Relaxed structures from a DFT study of CH adsorbed on Si-terminated IrSi(011) (axes b < a < c)

They can include metastable forms and reference structures, such as a clean host or a free molecule. Learned potentials proposed many of the starting structures, and made any amorphous part.

A slab (CHIr48Si48), relaxed in rev-vdW-DF2 with the first 48 atoms held:
98
Lattice="13.176 0 0 -5.5698 11.9409 0 0 0 22.5" pbc="T T F"
Si 6.923 2.416 6
Si -0.296 2.818 6
Si 2.237 5.401 6
Si 8.194 5.803 6
Si -2.449 8.386 6
Si 3.507 8.788 6
Si 6.04 11.371 6
Si -1.179 11.774 6
Ir 0.398 0.6 6.788
Ir 4.62 2.107 6.788
Ir 8.888 3.585 6.788
Ir -0.066 5.092 6.788
Ir 4.201 6.571 6.788
Ir 8.423 8.078 6.788
Ir -0.485 9.556 6.788
Ir 3.737 11.063 6.788
Ir 6.696 0.194 7.05
Ir 10.963 1.672 7.05
Ir 2.009 3.179 7.05
Ir 6.277 4.657 7.05
Ir -2.677 6.164 7.05
Ir 1.59 7.643 7.05
Ir 5.812 9.15 7.05
Ir -3.096 10.628 7.05
Si 2.703 0.961 7.837
Si 8.66 1.364 7.837
Si 11.193 3.947 7.837
Si 3.973 4.349 7.837
Si 6.506 6.932 7.837
Si -0.713 7.334 7.837
Si 1.82 9.917 7.837
Si 7.777 10.319 7.837
Si 12.434 0.724 8.916
Si 5.215 1.126 8.916
Si 7.747 3.709 8.916
Si 0.528 4.111 8.916
Si 3.061 6.694 8.916
Si 9.018 7.096 8.916
Si -1.625 9.68 8.916
Si 4.331 10.082 8.916
Ir 10.131 0.415 9.704
Ir 1.222 1.894 9.704
Ir 5.444 3.401 9.704
Ir 9.712 4.879 9.704
Ir 0.758 6.386 9.704
Ir 5.025 7.864 9.704
Ir -3.929 9.371 9.704
Ir 0.339 10.849 9.704
Ir 7.524 1.505 9.91
Ir -1.378 2.973 9.914
Ir 2.84 4.49 9.922
Ir 7.118 5.967 9.928
Ir -1.849 7.469 9.906
Ir 2.425 8.948 9.915
Ir 6.639 10.468 9.927
Ir -2.258 11.934 9.92
Si 3.505 2.277 10.743
Si 9.501 2.65 10.748
Si -1.165 5.25 10.737
Si 4.822 5.638 10.747
Si 7.33 8.255 10.731
Si 0.127 8.621 10.742
Si 2.619 11.231 10.738
Si -4.529 11.587 10.737
Si 5.206 11.472 11.848
Si 0.101 2.127 11.889
Si 6.127 2.496 11.884
Si 8.595 5.098 11.879
Si 1.455 5.476 11.888
Si 3.906 8.12 11.886
Si -3.251 8.457 11.85
Si -0.789 11.089 11.876
Ir 6.832 0.285 12.583
Ir 10.965 1.854 12.599
Ir 2.144 3.253 12.603
Ir 6.285 4.827 12.604
Ir -2.529 6.247 12.563
Ir 1.598 7.823 12.588
Ir 5.949 9.248 12.592
Ir -3.104 10.766 12.593
Ir 4.178 1.334 12.789
Ir 8.364 2.878 12.812
Ir -0.492 4.327 12.804
Ir 3.69 5.875 12.802
Ir 8.007 7.304 12.76
Ir -1.01 8.846 12.803
Ir 3.295 10.311 12.805
Ir 7.446 11.8 12.767
Si 9.086 0.643 13.427
Si 1.832 1.012 13.431
Si 4.399 3.614 13.412
Si 10.348 4.041 13.425
Si -0.278 6.609 13.406
Si 5.685 7.026 13.41
Si 0.962 10.013 13.42
Si 8.458 9.443 13.745
C 6.877 10.251 14.149
H 6.364 10.602 15.05

A slab (CHIr48Si48), relaxed in rev-vdW-DF2 with the first 48 atoms held:
98
Lattice="13.176 0 0 -5.5698 11.9409 0 0 0 22.5" pbc="T T F"
Si 6.923 2.416 6
Si -0.296 2.818 6
Si 2.237 5.401 6
Si 8.194 5.803 6
Si -2.449 8.386 6
Si 3.507 8.788 6
Si 6.04 11.371 6
Si -1.179 11.774 6
Ir 0.398 0.6 6.788
Ir 4.62 2.107 6.788
Ir 8.888 3.585 6.788
Ir -0.066 5.092 6.788
Ir 4.201 6.571 6.788
Ir 8.423 8.078 6.788
Ir -0.485 9.556 6.788
Ir 3.737 11.063 6.788
Ir 6.696 0.194 7.05
Ir 10.963 1.672 7.05
Ir 2.009 3.179 7.05
Ir 6.277 4.657 7.05
Ir -2.677 6.164 7.05
Ir 1.59 7.643 7.05
Ir 5.812 9.15 7.05
Ir -3.096 10.628 7.05
Si 2.703 0.961 7.837
Si 8.66 1.364 7.837
Si 11.193 3.947 7.837
Si 3.973 4.349 7.837
Si 6.506 6.932 7.837
Si -0.713 7.334 7.837
Si 1.82 9.917 7.837
Si 7.777 10.319 7.837
Si 12.434 0.724 8.916
Si 5.215 1.126 8.916
Si 7.747 3.709 8.916
Si 0.528 4.111 8.916
Si 3.061 6.694 8.916
Si 9.018 7.096 8.916
Si -1.625 9.68 8.916
Si 4.331 10.082 8.916
Ir 10.131 0.415 9.704
Ir 1.222 1.894 9.704
Ir 5.444 3.401 9.704
Ir 9.712 4.879 9.704
Ir 0.758 6.386 9.704
Ir 5.025 7.864 9.704
Ir -3.929 9.371 9.704
Ir 0.339 10.849 9.704
Ir 7.521 1.505 9.9
Ir -1.379 2.985 9.937
Ir 2.835 4.487 9.909
Ir 7.112 5.96 9.917
Ir -1.85 7.474 9.908
Ir 2.429 8.954 9.924
Ir 6.638 10.46 9.913
Ir -2.263 11.931 9.915
Si 3.512 2.276 10.734
Si -1.173 5.267 10.735
Si 4.823 5.623 10.736
Si 7.315 8.244 10.737
Si 0.128 8.619 10.745
Si 2.626 11.239 10.713
Si -4.562 11.611 10.737
Si 9.48 2.653 10.755
Si 0.087 2.147 11.858
Si 6.158 2.489 11.878
Si 8.603 5.13 11.873
Si 1.453 5.475 11.882
Si 3.912 8.056 11.87
Si -3.251 8.485 11.875
Si -0.814 11.081 11.874
Si 5.195 11.45 11.898
Ir 6.826 0.269 12.529
Ir 10.95 1.827 12.541
Ir 2.147 3.264 12.585
Ir 6.325 4.795 12.6
Ir -2.529 6.29 12.573
Ir 1.598 7.802 12.592
Ir 5.946 9.232 12.573
Ir -3.109 10.809 12.596
Ir 3.277 10.227 12.748
Ir 4.18 1.336 12.786
Ir -0.515 4.327 12.799
Ir 3.704 5.836 12.802
Ir 7.99 7.315 12.8
Ir -1.015 8.851 12.806
Ir 7.459 11.839 12.782
Ir 8.435 2.88 12.925
Si 1.835 1.058 13.41
Si 4.419 3.601 13.407
Si -0.272 6.607 13.406
Si 5.671 7.007 13.415
Si 8.191 9.602 13.406
Si 0.949 10.004 13.42
Si 10.356 4.139 13.456
Si 8.901 0.432 13.64
C 9.82 1.805 14.29
H 10.07 2.198 15.275

A slab (CHIr48Si48), relaxed in rev-vdW-DF2 with the first 48 atoms held:
98
Lattice="13.176 0 0 -5.5698 11.9409 0 0 0 22.5" pbc="T T F"
Si 6.923 2.416 6
Si -0.296 2.818 6
Si 2.237 5.401 6
Si 8.194 5.803 6
Si -2.449 8.386 6
Si 3.507 8.788 6
Si 6.04 11.371 6
Si -1.179 11.774 6
Ir 0.398 0.6 6.788
Ir 4.62 2.107 6.788
Ir 8.888 3.585 6.788
Ir -0.066 5.092 6.788
Ir 4.201 6.571 6.788
Ir 8.423 8.078 6.788
Ir -0.485 9.556 6.788
Ir 3.737 11.063 6.788
Ir 6.696 0.194 7.05
Ir 10.963 1.672 7.05
Ir 2.009 3.179 7.05
Ir 6.277 4.657 7.05
Ir -2.677 6.164 7.05
Ir 1.59 7.643 7.05
Ir 5.812 9.15 7.05
Ir -3.096 10.628 7.05
Si 2.703 0.961 7.837
Si 8.66 1.364 7.837
Si 11.193 3.947 7.837
Si 3.973 4.349 7.837
Si 6.506 6.932 7.837
Si -0.713 7.334 7.837
Si 1.82 9.917 7.837
Si 7.777 10.319 7.837
Si 12.434 0.724 8.916
Si 5.215 1.126 8.916
Si 7.747 3.709 8.916
Si 0.528 4.111 8.916
Si 3.061 6.694 8.916
Si 9.018 7.096 8.916
Si -1.625 9.68 8.916
Si 4.331 10.082 8.916
Ir 10.131 0.415 9.704
Ir 1.222 1.894 9.704
Ir 5.444 3.401 9.704
Ir 9.712 4.879 9.704
Ir 0.758 6.386 9.704
Ir 5.025 7.864 9.704
Ir -3.929 9.371 9.704
Ir 0.339 10.849 9.704
Ir 7.521 1.505 9.913
Ir -1.38 2.974 9.914
Ir 2.835 4.49 9.9
Ir 7.111 5.969 9.937
Ir -1.852 7.472 9.908
Ir 2.425 8.945 9.917
Ir 6.64 10.459 9.907
Ir -2.258 11.938 9.924
Si 3.509 2.282 10.713
Si 9.497 2.655 10.736
Si -1.174 5.26 10.733
Si 7.316 8.252 10.734
Si 0.136 8.608 10.736
Si 2.628 11.229 10.736
Si -4.559 11.605 10.744
Si 4.794 5.638 10.754
Si 0.069 2.123 11.873
Si 6.076 2.492 11.898
Si 8.576 5.129 11.858
Si 1.47 5.471 11.878
Si 3.915 8.112 11.873
Si -3.235 8.457 11.881
Si -0.776 11.04 11.869
Si 5.237 11.467 11.875
Ir 2.137 3.252 12.529
Ir 6.264 4.81 12.541
Ir 6.827 0.274 12.573
Ir 10.949 1.851 12.594
Ir -2.541 6.247 12.585
Ir 1.636 7.778 12.597
Ir 5.958 9.272 12.572
Ir -3.091 10.785 12.59
Ir 4.159 1.269 12.748
Ir 8.341 2.881 12.781
Ir -0.508 4.319 12.784
Ir 7.973 7.309 12.797
Ir -0.985 8.82 12.801
Ir 3.302 10.298 12.798
Ir 7.473 11.832 12.804
Ir 3.747 5.861 12.921
Si 9.072 0.644 13.405
Si 1.83 1.045 13.419
Si 10.323 4.04 13.409
Si -0.269 6.584 13.406
Si 8.215 9.589 13.405
Si 0.983 9.99 13.415
Si 5.667 7.12 13.455
Si 4.212 3.416 13.642
C 5.135 4.788 14.29
H 5.382 5.184 15.275
